Relaxed structures from a DFT study of CH3NH2 adsorbed on Co/Si-terminated CoSi2(110)

They can include metastable forms and reference structures, such as a clean host or a free molecule. Learned potentials proposed many of the starting structures, and made any amorphous part.

A slab (CCo30H5NSi60), relaxed in rev-vdW-DF2 with the first 54 atoms held:
97
Lattice="11.3475 0 0 -3.7825 10.6985 0 0 0 25" pbc="T T F"
Co 0 0 6
Si 6.935 0.446 6
Si 9.456 1.337 6
Co 5.043 1.783 6
Si 0.63 2.229 6
Si 3.152 3.12 6
Co -1.261 3.566 6
Si 5.674 4.012 6
Si 8.195 4.904 6
Co 3.783 5.349 6
Si -0.63 5.795 6
Si 1.891 6.687 6
Co -2.522 7.132 6
Si 4.413 7.578 6
Si 6.935 8.47 6
Co 2.522 8.915 6
Si -1.891 9.361 6
Si 0.63 10.253 6
Si 1.261 0.446 7.891
Co 8.195 0.892 7.891
Si 3.783 1.337 7.891
Si 6.304 2.229 7.891
Co 1.891 2.675 7.891
Si 8.826 3.12 7.891
Si 0 4.012 7.891
Co 6.935 4.458 7.891
Si 2.522 4.904 7.891
Si 5.043 5.795 7.891
Co 0.63 6.241 7.891
Si 7.565 6.687 7.891
Si -1.261 7.578 7.891
Co 5.674 8.024 7.891
Si 1.261 8.47 7.891
Si 3.782 9.361 7.891
Co -0.63 9.807 7.891
Si 6.304 10.253 7.891
Co 0 0 9.783
Si 6.935 0.446 9.783
Si 9.456 1.337 9.783
Co 5.043 1.783 9.783
Si 0.63 2.229 9.783
Si 3.152 3.12 9.783
Co -1.261 3.566 9.783
Si 5.674 4.012 9.783
Si 8.195 4.904 9.783
Co 3.783 5.349 9.783
Si -0.63 5.795 9.783
Si 1.891 6.687 9.783
Co -2.522 7.132 9.783
Si 4.413 7.578 9.783
Si 6.935 8.47 9.783
Co 2.522 8.915 9.783
Si -1.891 9.361 9.783
Si 0.63 10.253 9.783
Co 1.869 2.685 11.612
Co 6.952 4.453 11.632
Co 0.628 6.218 11.613
Co -0.629 9.808 11.626
Si 1.256 0.449 11.689
Co 8.2 0.913 11.661
Si 3.774 1.353 11.693
Si 6.285 2.235 11.699
Si 2.531 4.9 11.701
Si 5.043 5.772 11.691
Si 7.584 6.681 11.693
Si -1.26 7.573 11.688
Co 5.671 8.021 11.686
Si 1.261 8.453 11.686
Si 3.771 9.374 11.685
Si 6.313 10.258 11.685
Si 8.871 3.148 11.757
Si -0.05 3.994 11.771
Si 6.887 0.439 13.519
Si 9.478 1.327 13.5
Si 8.142 4.906 13.55
Si -0.55 5.85 13.548
Si 4.333 7.541 13.484
Si 7.017 8.491 13.493
Co 2.502 8.912 13.546
Si -1.862 9.364 13.543
Si 0.598 10.259 13.538
Co 0.009 0.018 13.561
Co 5.022 1.807 13.565
Si 0.713 2.237 13.563
Si 3.073 3.086 13.575
Si 5.706 4.03 13.556
Co 3.783 5.316 13.564
Si 1.848 6.656 13.576
Co -2.494 7.11 13.566
Co 10.079 3.57 13.75
N -1.224 3.69 15.827
H -1.369 4.682 16.047
H -0.26 3.481 16.107
H 8.156 3.094 16.306
H 9.378 1.807 16.427
C 9.181 2.869 16.625
H 9.286 3.064 17.704

A slab (CCo30H5NSi60), relaxed in rev-vdW-DF2 with the first 54 atoms held:
97
Lattice="11.3475 0 0 -3.7825 10.6985 0 0 0 25" pbc="T T F"
Co 0 0 6
Si 6.935 0.446 6
Si 9.456 1.337 6
Co 5.043 1.783 6
Si 0.63 2.229 6
Si 3.152 3.12 6
Co -1.261 3.566 6
Si 5.674 4.012 6
Si 8.195 4.904 6
Co 3.783 5.349 6
Si -0.63 5.795 6
Si 1.891 6.687 6
Co -2.522 7.132 6
Si 4.413 7.578 6
Si 6.935 8.47 6
Co 2.522 8.915 6
Si -1.891 9.361 6
Si 0.63 10.253 6
Si 1.261 0.446 7.891
Co 8.195 0.892 7.891
Si 3.783 1.337 7.891
Si 6.304 2.229 7.891
Co 1.891 2.675 7.891
Si 8.826 3.12 7.891
Si 0 4.012 7.891
Co 6.935 4.458 7.891
Si 2.522 4.904 7.891
Si 5.043 5.795 7.891
Co 0.63 6.241 7.891
Si 7.565 6.687 7.891
Si -1.261 7.578 7.891
Co 5.674 8.024 7.891
Si 1.261 8.47 7.891
Si 3.782 9.361 7.891
Co -0.63 9.807 7.891
Si 6.304 10.253 7.891
Co 0 0 9.783
Si 6.935 0.446 9.783
Si 9.456 1.337 9.783
Co 5.043 1.783 9.783
Si 0.63 2.229 9.783
Si 3.152 3.12 9.783
Co -1.261 3.566 9.783
Si 5.674 4.012 9.783
Si 8.195 4.904 9.783
Co 3.783 5.349 9.783
Si -0.63 5.795 9.783
Si 1.891 6.687 9.783
Co -2.522 7.132 9.783
Si 4.413 7.578 9.783
Si 6.935 8.47 9.783
Co 2.522 8.915 9.783
Si -1.891 9.361 9.783
Si 0.63 10.253 9.783
Co 8.193 0.868 11.613
Co 6.936 4.458 11.626
Co 5.652 8.034 11.612
Co -0.613 9.802 11.633
Si 1.26 0.423 11.691
Si 3.802 1.332 11.693
Si 6.306 2.224 11.689
Co 1.889 2.672 11.685
Si 8.826 3.104 11.686
Si -0.011 4.025 11.685
Si 2.531 4.908 11.684
Si 5.039 5.798 11.689
Co 0.635 6.262 11.662
Si 7.557 6.702 11.693
Si -1.28 7.585 11.698
Si 6.313 10.249 11.701
Si 1.306 8.498 11.756
Si 3.732 9.343 11.771
Si 7.015 0.501 13.549
Si 0.551 2.192 13.484
Si 3.234 3.141 13.493
Co 10.067 3.562 13.547
Si 5.704 4.014 13.543
Si 8.162 4.909 13.538
Si -0.68 5.787 13.518
Si 1.916 6.677 13.498
Si 0.577 10.255 13.55
Si 9.413 1.306 13.576
Co 5.071 1.76 13.566
Co 3.793 5.366 13.56
Co 8.804 7.156 13.565
Si 4.496 7.585 13.564
Si 6.855 8.435 13.576
Si -1.859 9.379 13.556
Co 7.565 10.665 13.564
Co 2.514 8.918 13.75
N 2.556 9.032 15.827
H 3.519 8.819 16.108
H 2.415 10.024 16.05
H 0.586 8.442 16.303
H 1.804 7.151 16.421
C 1.61 8.212 16.623
H 1.714 8.404 17.702

A slab (CCo30H5NSi60), relaxed in rev-vdW-DF2 with the first 54 atoms held:
97
Lattice="11.3475 0 0 -3.7825 10.6985 0 0 0 25" pbc="T T F"
Co 0 0 6
Si 6.935 0.446 6
Si 9.456 1.337 6
Co 5.043 1.783 6
Si 0.63 2.229 6
Si 3.152 3.12 6
Co -1.261 3.566 6
Si 5.674 4.012 6
Si 8.195 4.904 6
Co 3.783 5.349 6
Si -0.63 5.795 6
Si 1.891 6.687 6
Co -2.522 7.132 6
Si 4.413 7.578 6
Si 6.935 8.47 6
Co 2.522 8.915 6
Si -1.891 9.361 6
Si 0.63 10.253 6
Si 1.261 0.446 7.891
Co 8.195 0.892 7.891
Si 3.783 1.337 7.891
Si 6.304 2.229 7.891
Co 1.891 2.675 7.891
Si 8.826 3.12 7.891
Si 0 4.012 7.891
Co 6.935 4.458 7.891
Si 2.522 4.904 7.891
Si 5.043 5.795 7.891
Co 0.63 6.241 7.891
Si 7.565 6.687 7.891
Si -1.261 7.578 7.891
Co 5.674 8.024 7.891
Si 1.261 8.47 7.891
Si 3.782 9.361 7.891
Co -0.63 9.807 7.891
Si 6.304 10.253 7.891
Co 0 0 9.783
Si 6.935 0.446 9.783
Si 9.456 1.337 9.783
Co 5.043 1.783 9.783
Si 0.63 2.229 9.783
Si 3.152 3.12 9.783
Co -1.261 3.566 9.783
Si 5.674 4.012 9.783
Si 8.195 4.904 9.783
Co 3.783 5.349 9.783
Si -0.63 5.795 9.783
Si 1.891 6.687 9.783
Co -2.522 7.132 9.783
Si 4.413 7.578 9.783
Si 6.935 8.47 9.783
Co 2.522 8.915 9.783
Si -1.891 9.361 9.783
Si 0.63 10.253 9.783
Co 1.869 2.685 11.612
Co 6.952 4.452 11.633
Co 0.628 6.218 11.613
Co -0.629 9.808 11.625
Si 1.256 0.448 11.689
Co 8.201 0.912 11.662
Si 3.775 1.353 11.693
Si 6.285 2.235 11.698
Si 2.531 4.9 11.7
Si 5.043 5.772 11.69
Si 7.584 6.682 11.693
Si -1.26 7.573 11.689
Co 5.671 8.022 11.686
Si 1.261 8.453 11.685
Si 3.771 9.374 11.685
Si 6.313 10.258 11.685
Si 8.871 3.148 11.756
Si -0.05 3.993 11.772
Si 6.886 0.437 13.518
Si 9.48 1.327 13.499
Si 8.143 4.907 13.549
Si -0.55 5.85 13.549
Si 4.332 7.542 13.483
Si 7.017 8.491 13.493
Co 2.501 8.912 13.546
Si -1.86 9.365 13.544
Si 0.597 10.257 13.539
Co 0.01 0.018 13.561
Co 5.022 1.806 13.565
Si 0.714 2.237 13.563
Si 3.074 3.086 13.575
Si 5.703 4.029 13.554
Co 3.782 5.317 13.564
Si 1.847 6.656 13.576
Co -2.494 7.11 13.566
Co 10.079 3.569 13.751
N -1.225 3.684 15.828
H -0.265 3.459 16.109
H -1.354 4.678 16.05
H 8.145 3.119 16.305
H 9.345 1.812 16.422
C 9.167 2.876 16.624
H 9.274 3.066 17.703

A slab (CCo30H5NSi60), relaxed in rev-vdW-DF2 with the first 54 atoms held:
97
Lattice="11.3475 0 0 -3.7825 10.6985 0 0 0 25" pbc="T T F"
Co 0 0 6
Si 6.935 0.446 6
Si 9.456 1.337 6
Co 5.043 1.783 6
Si 0.63 2.229 6
Si 3.152 3.12 6
Co -1.261 3.566 6
Si 5.674 4.012 6
Si 8.195 4.904 6
Co 3.783 5.349 6
Si -0.63 5.795 6
Si 1.891 6.687 6
Co -2.522 7.132 6
Si 4.413 7.578 6
Si 6.935 8.47 6
Co 2.522 8.915 6
Si -1.891 9.361 6
Si 0.63 10.253 6
Si 1.261 0.446 7.891
Co 8.195 0.892 7.891
Si 3.783 1.337 7.891
Si 6.304 2.229 7.891
Co 1.891 2.675 7.891
Si 8.826 3.12 7.891
Si 0 4.012 7.891
Co 6.935 4.458 7.891
Si 2.522 4.904 7.891
Si 5.043 5.795 7.891
Co 0.63 6.241 7.891
Si 7.565 6.687 7.891
Si -1.261 7.578 7.891
Co 5.674 8.024 7.891
Si 1.261 8.47 7.891
Si 3.782 9.361 7.891
Co -0.63 9.807 7.891
Si 6.304 10.253 7.891
Co 0 0 9.783
Si 6.935 0.446 9.783
Si 9.456 1.337 9.783
Co 5.043 1.783 9.783
Si 0.63 2.229 9.783
Si 3.152 3.12 9.783
Co -1.261 3.566 9.783
Si 5.674 4.012 9.783
Si 8.195 4.904 9.783
Co 3.783 5.349 9.783
Si -0.63 5.795 9.783
Si 1.891 6.687 9.783
Co -2.522 7.132 9.783
Si 4.413 7.578 9.783
Si 6.935 8.47 9.783
Co 2.522 8.915 9.783
Si -1.891 9.361 9.783
Si 0.63 10.253 9.783
Co 8.176 0.872 11.607
Co 1.923 2.676 11.597
Co 0.617 6.239 11.637
Co -0.642 9.819 11.616
Si 1.253 0.464 11.693
Si 3.798 1.334 11.7
Si 6.302 2.205 11.69
Si 8.84 3.077 11.696
Si 0.038 4.007 11.663
Si 2.525 4.911 11.691
Si 5.043 5.818 11.683
Si 7.562 6.707 11.685
Si -1.243 7.589 11.659
Co 5.678 8.047 11.67
Si 1.252 8.478 11.699
Si 3.749 9.354 11.711
Si 6.306 10.281 11.701
Co 6.965 4.461 11.769
Si 5.51 3.957 13.41
Co -1.123 3.388 13.499
Si 8.392 4.903 13.534
Si 1.831 6.688 13.549
Co -2.465 7.167 13.493
Si 4.369 7.585 13.505
Si 7.022 8.542 13.52
Co -0.032 0.142 13.569
Si 6.961 0.458 13.566
Si 9.29 1.274 13.603
Co 5.045 1.743 13.565
Si 0.874 2.269 13.622
Si 3.129 3.099 13.585
Co 3.754 5.371 13.554
Si -0.592 5.708 13.606
Co 2.478 8.927 13.584
Si -1.903 9.438 13.567
Si 0.536 10.215 13.566
H 7.435 3.546 15.422
N 7.95 4.442 15.439
H 8.877 4.232 15.84
H 6.248 5.635 15.825
H 7.81 6.393 16.234
C 7.238 5.457 16.265
H 7.134 5.104 17.3

A slab (CCo30H5NSi60), relaxed in rev-vdW-DF2 with the first 54 atoms held:
97
Lattice="11.3475 0 0 -3.7825 10.6985 0 0 0 25" pbc="T T F"
Co 0 0 6
Si 6.935 0.446 6
Si 9.456 1.337 6
Co 5.043 1.783 6
Si 0.63 2.229 6
Si 3.152 3.12 6
Co -1.261 3.566 6
Si 5.674 4.012 6
Si 8.195 4.904 6
Co 3.783 5.349 6
Si -0.63 5.795 6
Si 1.891 6.687 6
Co -2.522 7.132 6
Si 4.413 7.578 6
Si 6.935 8.47 6
Co 2.522 8.915 6
Si -1.891 9.361 6
Si 0.63 10.253 6
Si 1.261 0.446 7.891
Co 8.195 0.892 7.891
Si 3.783 1.337 7.891
Si 6.304 2.229 7.891
Co 1.891 2.675 7.891
Si 8.826 3.12 7.891
Si 0 4.012 7.891
Co 6.935 4.458 7.891
Si 2.522 4.904 7.891
Si 5.043 5.795 7.891
Co 0.63 6.241 7.891
Si 7.565 6.687 7.891
Si -1.261 7.578 7.891
Co 5.674 8.024 7.891
Si 1.261 8.47 7.891
Si 3.782 9.361 7.891
Co -0.63 9.807 7.891
Si 6.304 10.253 7.891
Co 0 0 9.783
Si 6.935 0.446 9.783
Si 9.456 1.337 9.783
Co 5.043 1.783 9.783
Si 0.63 2.229 9.783
Si 3.152 3.12 9.783
Co -1.261 3.566 9.783
Si 5.674 4.012 9.783
Si 8.195 4.904 9.783
Co 3.783 5.349 9.783
Si -0.63 5.795 9.783
Si 1.891 6.687 9.783
Co -2.522 7.132 9.783
Si 4.413 7.578 9.783
Si 6.935 8.47 9.783
Co 2.522 8.915 9.783
Si -1.891 9.361 9.783
Si 0.63 10.253 9.783
Co 8.212 0.887 11.633
Co 1.889 2.652 11.613
Co 0.632 6.241 11.625
Co -0.652 9.817 11.612
Si 3.791 1.334 11.7
Si 6.303 2.207 11.691
Si 8.845 3.116 11.693
Si 0.001 4.007 11.689
Co 6.932 4.455 11.685
Si 2.522 4.887 11.686
Si 5.032 5.807 11.685
Si 7.575 6.69 11.685
Si -1.265 7.581 11.689
Co 5.68 8.044 11.664
Si 1.252 8.485 11.692
Si 3.764 9.367 11.698
Si 1.21 0.428 11.772
Si 6.348 10.281 11.755
Si 9.405 1.34 13.548
Si 0.711 2.285 13.549
Si 5.595 3.976 13.484
Si 8.277 4.924 13.494
Co 3.762 5.345 13.547
Si -0.599 5.798 13.543
Si 1.857 6.69 13.539
Si 4.36 7.568 13.515
Si 6.964 8.462 13.496
Si 6.963 0.462 13.554
Co 5.043 1.752 13.564
Si 3.108 3.089 13.575
Co -1.234 3.543 13.566
Co -2.51 7.149 13.561
Co 2.499 8.938 13.564
Si -1.807 9.368 13.563
Si 0.552 10.219 13.575
Co 11.338 0.003 13.75
N 0.037 0.104 15.828
H -0.045 1.101 16.057
H -2.797 10.53 16.108
H 5.6 10.33 16.304
H 6.736 8.965 16.404
C 6.609 10.034 16.618
H 6.727 10.207 17.698
